Relaxed structures: P63/mmc Pm(0001) on I4/mmm Ca4P2O(001)

5 cells of Pm(0001) on 3 of Ca4P2O(001), with [1-100] along [1-10]; the film is strained by +3.9% and +0.0% in the plane and −2.1% along its normal. The learned potential PET-MAD placed the film on the substrate, for up to three pairs of terminations. DFT then relaxed up to 6 Å on each side of the interface, with the rest of the substrate held and the rest of the film rigid, and the same atoms of each slab alone.

The interface (Ca36O9P18Pm20), relaxed in r2SCAN+rVV10:
83
Lattice="4.4829 4.4829 0 -8.9659 4.4829 0 0 0 46.08" pbc="T T F"
Ca 0.002 0.005 7.103
Ca -4.48 4.488 7.103
Ca 0.002 4.488 7.103
P -2.247 2.239 7.552
P 2.236 2.239 7.552
P -2.247 6.722 7.552
Ca -0.003 2.241 9.616
Ca -6.727 4.482 9.613
O -4.484 4.481 9.572
Ca -2.244 4.482 9.613
O -0.001 4.481 9.572
Ca 2.239 4.482 9.613
O 4.482 4.481 9.572
Ca -4.486 6.724 9.616
Ca -0.003 6.724 9.616
P -2.241 2.241 11.673
P 2.242 2.242 11.673
P -2.242 6.724 11.673
Ca 0 0 12.232
Ca -4.483 4.483 12.232
Ca 0 4.483 12.232
Ca -2.241 2.241 14.536
Ca 2.242 2.242 14.536
Ca -2.242 6.724 14.536
P 0 0 15.095
P -4.483 4.483 15.095
P 0 4.483 15.095
Ca -4.483 2.241 17.136
O -2.241 2.241 17.136
Ca 0 2.241 17.136
O 2.242 2.242 17.136
Ca -6.724 4.483 17.136
Ca -2.241 4.483 17.136
Ca 2.241 4.483 17.136
Ca -4.483 6.724 17.136
O -2.242 6.724 17.136
P 0 0 19.177
P -4.483 4.483 19.177
P 0 4.483 19.177
Ca -2.241 2.241 19.736
Ca 2.242 2.242 19.736
Ca -2.242 6.724 19.736
Ca 0 0 22.04
Ca -4.483 4.483 22.04
Ca 0 4.483 22.04
P -2.241 2.241 22.599
P 2.242 2.242 22.599
P -2.242 6.724 22.599
Ca -0.005 2.231 24.646
Ca -4.478 2.25 24.638
Ca -6.726 4.483 24.618
O -4.489 4.487 24.627
Ca -2.249 4.476 24.645
Ca 2.251 4.485 24.635
Ca -4.482 6.722 24.613
O -4.478 8.957 24.625
O 0.002 4.482 24.653
P -2.238 2.241 26.716
P 2.22 2.258 26.666
P -2.223 6.705 26.662
Ca 0.019 4.487 27.128
Ca -4.551 4.545 27.253
Ca -4.433 8.885 27.255
Pm 1.809 2.554 29.538
Pm -1.875 6.336 29.516
Pm -2.231 2.239 29.681
Pm -4.833 4.756 30.797
Pm -4.241 8.545 30.797
Pm 0.038 4.563 32.425
Pm -6.353 6.405 33.03
Pm -2.565 7.118 33.054
Pm -0.966 1.125 33.211
Pm -3.376 3.527 33.249
Pm -2.878 1.493 35.935
Pm 0.709 2.389 35.935
Pm -5.567 4.183 35.935
Pm -1.981 5.079 35.935
Pm -4.671 7.769 35.935
Pm -1.411 2.984 38.72
Pm 2.175 3.881 38.72
Pm -7.687 4.777 38.72
Pm -4.101 5.674 38.72
Pm -0.514 6.57 38.72

The strained slab of P63/mmc Pm(0001) alone (Pm20), relaxed in r2SCAN+rVV10:
20
Lattice="4.4829 4.4829 0 -8.9659 4.4829 0 0 0 22.4" pbc="T T F"
Pm 0.593 2.365 7.033
Pm -5.704 4.158 7.027
Pm -2.094 5.057 7.034
Pm 1.481 5.964 7.038
Pm -4.792 7.736 7.038
Pm -0.909 0.855 9.801
Pm -3.601 3.548 9.801
Pm -0.021 4.44 9.781
Pm -6.296 6.231 9.783
Pm -2.708 7.125 9.789
Pm -2.843 1.632 12.745
Pm 0.743 2.529 12.745
Pm -5.533 4.322 12.745
Pm -1.947 5.218 12.745
Pm -4.636 7.908 12.745
Pm -1.377 3.123 15.53
Pm 2.209 4.02 15.53
Pm -7.653 4.917 15.53
Pm -4.067 5.813 15.53
Pm -0.48 6.71 15.53
